Relaxed structures from a DFT study of P on O's site in HfZrO4 (P21)

They can include metastable forms and reference structures, such as a clean host or a free molecule. Learned potentials proposed many of the starting structures, and made any amorphous part.

A periodic cell (Hf16O63PZr16, charge +2, net moment 1 μB), relaxed in DD-RSH-CAM:
96
Lattice="-0.0046 0 10.5321 10.0993 0 5.2652 -0.0023 10.1551 5.266" pbc="T T T"
Zr 1.131 2.891 2.45
P 1.826 0.533 2.848
O 2.858 3.329 3.409
O 0.268 1.272 3.822
O 5.211 1.281 3.897
O 0.148 6.354 3.852
O 0.137 3.857 4.067
O 2.657 0.608 4.303
O 2.828 5.862 4.525
O 7.912 0.727 4.567
Hf 3.91 2.611 5.132
Hf 6.252 0.002 5.492
Hf 1.186 5.101 5.458
O 2.201 3.291 5.986
O 7.208 3.25 5.964
O 2.211 8.427 5.982
O 4.887 6.315 6.442
O 4.834 1.262 6.456
O 10.044 1.318 6.451
O 4.857 3.8 6.67
O 2.203 0.747 7.138
O 7.244 5.792 7.135
O 7.255 0.754 7.192
O 2.2 5.859 7.164
Zr 1.173 2.548 7.732
Zr 6.227 2.549 7.74
Zr 6.297 7.523 7.727
Zr 1.229 7.703 7.733
Zr 4.229 10.004 8.033
Zr 3.848 5.088 8.06
Zr 8.89 5.112 8.075
O 2.847 3.275 8.621
O 7.906 3.286 8.615
O 3.015 8.223 8.587
O 7.921 8.318 8.612
O 0.141 1.252 9.068
O 5.203 1.258 9.103
O 5.229 6.321 9.104
O 0.186 6.356 9.081
O 0.174 3.804 9.306
O 5.218 3.795 9.324
O 0.128 8.868 9.389
O 5.31 8.863 9.357
O 7.944 0.774 9.807
O 2.859 5.804 9.826
O 7.86 5.827 9.792
O 2.792 0.762 9.896
Hf 3.852 2.533 10.359
Hf 8.888 2.569 10.376
Hf 3.868 7.58 10.364
Hf 8.886 7.589 10.386
Hf 1.145 5.115 10.64
Hf 6.201 5.063 10.695
Hf 1.072 10.064 10.864
O 2.19 3.32 11.262
O 7.243 3.282 11.259
O 2.197 8.336 11.264
O 7.228 8.366 11.263
O 4.853 1.22 11.729
O 9.866 1.271 11.74
O 4.861 6.33 11.733
O 9.933 6.357 11.733
O 9.93 3.812 11.943
O 9.856 8.875 11.899
O 4.87 3.784 11.959
O 4.87 8.891 11.976
O 7.24 5.822 12.421
O 7.167 0.716 12.466
O 2.134 5.754 12.457
Zr 6.232 2.548 13.003
Zr 1.187 7.562 13.026
Zr 6.227 7.604 12.997
Zr 3.856 5.084 13.319
Zr 8.924 5.092 13.3
Zr 3.863 10.138 13.347
Zr 8.915 10.127 13.31
O 7.9 3.276 13.879
O 2.833 8.378 13.899
O 7.883 8.393 13.881
O 5.206 6.344 14.36
O 5.214 3.818 14.588
O 0.136 8.87 14.588
O 5.205 8.882 14.605
O 7.891 5.826 15.044
Hf 8.907 2.541 15.615
Hf 3.861 7.588 15.625
Hf 8.898 7.575 15.614
Hf 6.23 5.058 15.933
Hf 1.07 10.093 15.85
Hf 6.271 10.132 15.917
O 7.303 8.384 16.52
O 9.923 6.386 16.985
O 9.809 3.897 17.133
O 4.984 8.803 17.181
O 9.938 8.883 17.285
Zr 8.845 10.144 18.598

A periodic cell (Hf16O63PZr16, charge +1), relaxed in DD-RSH-CAM:
96
Lattice="-0.0046 0 10.5321 10.0993 0 5.2652 -0.0023 10.1551 5.266" pbc="T T T"
P 1.759 0.372 2.444
Zr 1.167 2.825 2.393
O 2.846 3.297 3.388
O 0.659 1.07 3.549
O 0.138 6.303 3.842
O 5.322 1.294 3.92
O 0.144 3.747 4.074
O 7.9 0.711 4.537
O 2.819 5.851 4.542
O 3.036 0.661 4.724
Hf 3.878 2.531 5.148
Hf 6.252 0.005 5.5
Hf 1.17 5.076 5.453
O 2.162 8.39 5.939
O 2.204 3.299 5.999
O 7.212 3.277 5.983
O 9.835 1.345 6.399
O 4.89 1.299 6.543
O 4.875 6.351 6.454
O 4.87 3.827 6.703
O 2.181 0.713 7.245
O 7.228 0.73 7.208
O 2.184 5.84 7.167
O 7.23 5.82 7.153
Zr 1.176 2.537 7.709
Zr 6.237 7.568 7.731
Zr 1.218 7.71 7.703
Zr 6.203 2.557 7.756
Zr 3.832 5.083 8.07
Zr 8.868 5.088 8.066
Zr 4.126 10.079 8.197
O 2.854 3.254 8.615
O 7.906 3.277 8.619
O 3.003 8.168 8.615
O 7.895 8.331 8.601
O 0.091 1.258 9.005
O 5.231 6.322 9.118
O 0.182 6.373 9.093
O 5.222 1.26 9.166
O 0.161 3.813 9.309
O 5.21 3.796 9.343
O 0.151 8.886 9.349
O 5.29 8.86 9.391
O 8.017 0.782 9.776
O 7.859 5.794 9.805
O 2.781 0.754 9.916
O 2.873 5.767 9.851
Hf 3.849 2.523 10.377
Hf 8.822 2.596 10.423
Hf 3.874 7.572 10.38
Hf 8.866 7.574 10.363
Hf 1.134 5.129 10.643
Hf 6.262 0.006 10.698
Hf 6.176 5.087 10.705
Hf 1.276 10.087 10.756
O 2.177 3.316 11.227
O 7.205 3.318 11.264
O 2.197 8.29 11.264
O 7.196 8.336 11.253
O 10.011 1.303 11.558
O 9.927 6.348 11.727
O 4.85 1.252 11.792
O 4.847 6.338 11.763
O 9.763 8.839 11.838
O 4.843 3.806 11.965
O 9.898 3.816 11.959
O 4.865 8.9 12.005
O 7.263 0.819 12.395
O 7.228 5.835 12.432
O 2.118 5.739 12.469
Zr 6.197 2.577 13.02
Zr 1.169 7.58 13.023
Zr 6.214 7.611 13.014
Zr 3.838 5.088 13.348
Zr 8.917 5.12 13.317
Zr 8.895 10.105 13.257
Zr 3.864 10.142 13.375
O 7.864 3.328 13.869
O 2.852 8.352 13.885
O 7.885 8.389 13.879
O 5.197 6.349 14.38
O 0.121 8.834 14.55
O 5.19 3.82 14.601
O 5.207 8.892 14.644
O 7.885 5.857 15.066
Hf 8.856 2.555 15.58
Hf 3.84 7.61 15.642
Hf 8.92 7.626 15.624
Hf 0.999 10.148 15.828
Hf 6.212 5.071 15.947
O 7.301 8.432 16.537
O 9.911 6.404 16.986
O 9.853 3.908 17.158
O 4.944 8.882 17.245
O 9.971 8.911 17.235
Zr 8.856 10.108 18.54

A periodic cell (Hf16O63PZr16, net moment 1 μB), relaxed in DD-RSH-CAM:
96
Lattice="-0.0046 0 10.5321 10.0993 0 5.2652 -0.0023 10.1551 5.266" pbc="T T T"
P 2.006 0.397 2.247
Zr 1.111 2.752 2.482
O 2.833 3.313 3.39
O 0.16 6.364 3.835
O 5.352 1.305 3.937
O 0.174 1.35 3.851
O 0.136 3.874 4.078
O 2.851 5.822 4.534
O 2.964 0.696 4.644
O 7.932 0.704 4.55
Hf 3.87 2.53 5.122
Hf 1.207 0.013 5.44
Hf 6.282 0.006 5.52
Hf 1.183 5.111 5.454
O 2.117 8.267 5.852
O 2.194 3.294 5.993
O 7.211 3.266 5.968
O 9.864 1.343 6.414
O 4.882 6.331 6.438
O 4.88 1.28 6.517
O 4.874 3.812 6.704
O 7.236 5.795 7.144
O 2.171 0.738 7.207
O 7.252 0.746 7.212
O 2.193 5.827 7.18
Zr 1.174 2.554 7.723
Zr 6.272 7.537 7.719
Zr 1.251 7.733 7.678
Zr 6.213 2.545 7.759
Zr 8.975 0.028 8.034
Zr 3.846 5.076 8.072
Zr 8.895 5.117 8.071
Zr 4.243 10.067 8.173
O 2.848 3.262 8.633
O 7.905 3.299 8.609
O 3.021 8.162 8.602
O 7.911 8.322 8.587
O 0.116 1.279 9.046
O 5.188 1.26 9.135
O 5.237 6.307 9.102
O 0.201 6.394 9.082
O 0.166 3.827 9.318
O 0.179 8.926 9.313
O 5.205 3.781 9.353
O 5.328 8.83 9.413
O 7.904 0.772 9.805
O 7.873 5.824 9.806
O 2.783 0.742 9.874
O 2.879 5.763 9.853
Hf 3.831 2.516 10.391
Hf 8.91 2.552 10.361
Hf 3.869 7.571 10.38
Hf 8.889 7.599 10.357
Hf 1.151 5.11 10.663
Hf 6.208 5.061 10.698
O 7.234 3.287 11.248
O 2.197 8.358 11.226
O 2.165 3.305 11.272
O 7.22 8.334 11.255
O 9.92 1.288 11.708
O 4.875 6.332 11.738
O 9.928 6.367 11.729
O 4.881 1.251 11.763
O 9.795 8.886 11.838
O 4.859 3.799 11.964
O 9.925 3.829 11.953
O 4.884 8.892 11.997
O 7.205 0.742 12.448
O 2.153 5.801 12.445
O 7.242 5.814 12.435
Zr 6.236 2.575 12.992
Zr 1.172 7.615 12.973
Zr 6.244 7.61 13.009
Zr 3.847 5.077 13.332
Zr 8.939 5.122 13.315
Zr 3.855 10.144 13.343
O 7.893 3.31 13.869
O 2.855 8.35 13.853
O 7.909 8.392 13.872
O 5.207 6.346 14.359
O 0.122 8.861 14.506
O 5.196 3.816 14.593
O 5.206 8.885 14.62
O 7.898 5.849 15.061
Hf 8.879 2.559 15.601
Hf 3.85 7.591 15.618
Hf 8.935 7.639 15.592
Hf 1.003 10.132 15.803
Hf 6.22 5.059 15.937
Hf 6.247 10.142 15.94
O 7.289 8.386 16.511
O 9.918 6.395 16.978
O 9.852 3.898 17.176
O 4.95 8.843 17.23
O 9.948 8.917 17.187
Zr 8.874 10.141 18.537

A periodic cell (Hf16O63PZr16, charge -1), relaxed in DD-RSH-CAM:
96
Lattice="-0.0046 0 10.5321 10.0993 0 5.2652 -0.0023 10.1551 5.266" pbc="T T T"
P 1.916 0.329 2.25
Zr 1.123 2.689 2.505
O 2.847 3.285 3.385
O 0.168 6.369 3.833
O 5.337 1.305 3.922
O 0.096 1.399 3.922
O 0.148 3.879 4.086
O 7.925 0.719 4.538
O 2.866 5.798 4.536
O 3.016 0.706 4.729
Hf 3.881 2.53 5.133
Hf 1.216 0.03 5.399
Hf 6.28 0.007 5.497
Hf 1.187 5.118 5.458
O 2.093 8.196 5.822
O 2.197 3.293 5.992
O 7.222 3.274 5.975
O 9.859 1.339 6.405
O 4.881 6.333 6.438
O 4.907 1.289 6.526
O 4.886 3.812 6.719
O 2.158 0.735 7.203
O 7.269 0.74 7.197
O 2.187 5.808 7.189
O 7.241 5.81 7.155
Zr 1.177 2.551 7.722
Zr 6.254 7.563 7.724
Zr 1.24 7.747 7.677
Zr 6.232 2.534 7.77
Zr 9.021 0.039 8.027
Zr 3.86 0.001 8.056
Zr 3.843 5.08 8.078
Zr 8.91 5.11 8.074
Zr 4.167 10.077 8.159
O 2.85 3.265 8.629
O 7.904 3.314 8.621
O 3.03 8.125 8.59
O 7.905 8.333 8.582
O 0.125 1.289 9.054
O 5.199 1.261 9.127
O 5.244 6.306 9.104
O 0.199 6.395 9.092
O 0.17 3.831 9.324
O 0.144 8.917 9.334
O 5.204 3.784 9.363
O 5.307 8.842 9.394
O 2.808 0.753 9.804
O 7.878 0.781 9.804
O 7.88 5.822 9.809
O 2.886 5.752 9.866
Hf 8.898 7.612 10.349
Hf 3.834 2.515 10.387
Hf 8.905 2.562 10.38
Hf 3.873 7.576 10.376
Hf 1.16 5.099 10.684
Hf 6.212 5.064 10.702
O 7.208 8.328 11.236
O 2.191 8.36 11.206
O 2.174 3.301 11.275
O 7.216 3.295 11.258
O 9.918 1.29 11.726
O 4.877 6.331 11.738
O 9.92 6.362 11.731
O 4.88 1.258 11.754
O 9.775 8.874 11.82
O 4.855 3.798 11.974
O 9.925 3.83 11.96
O 4.883 8.893 11.984
O 7.215 0.749 12.442
O 2.163 5.817 12.449
O 7.242 5.817 12.442
Zr 6.234 2.567 13.001
Zr 1.169 7.632 12.965
Zr 6.251 7.621 13.003
Zr 3.847 5.073 13.328
Zr 8.943 5.13 13.319
O 2.858 8.355 13.844
O 7.897 3.311 13.866
O 7.91 8.384 13.867
O 5.211 6.348 14.356
O 0.125 8.862 14.488
O 5.208 3.822 14.599
O 5.205 8.889 14.609
O 7.898 5.841 15.066
Hf 8.886 2.559 15.605
Hf 3.855 7.586 15.609
Hf 8.922 7.637 15.601
Hf 1.07 10.134 15.782
Hf 6.241 10.151 15.939
Hf 6.225 5.061 15.95
O 7.271 8.382 16.508
O 9.919 6.393 16.983
O 9.868 3.88 17.193
O 4.922 8.848 17.22
O 9.941 8.92 17.175
Zr 8.886 10.153 18.535
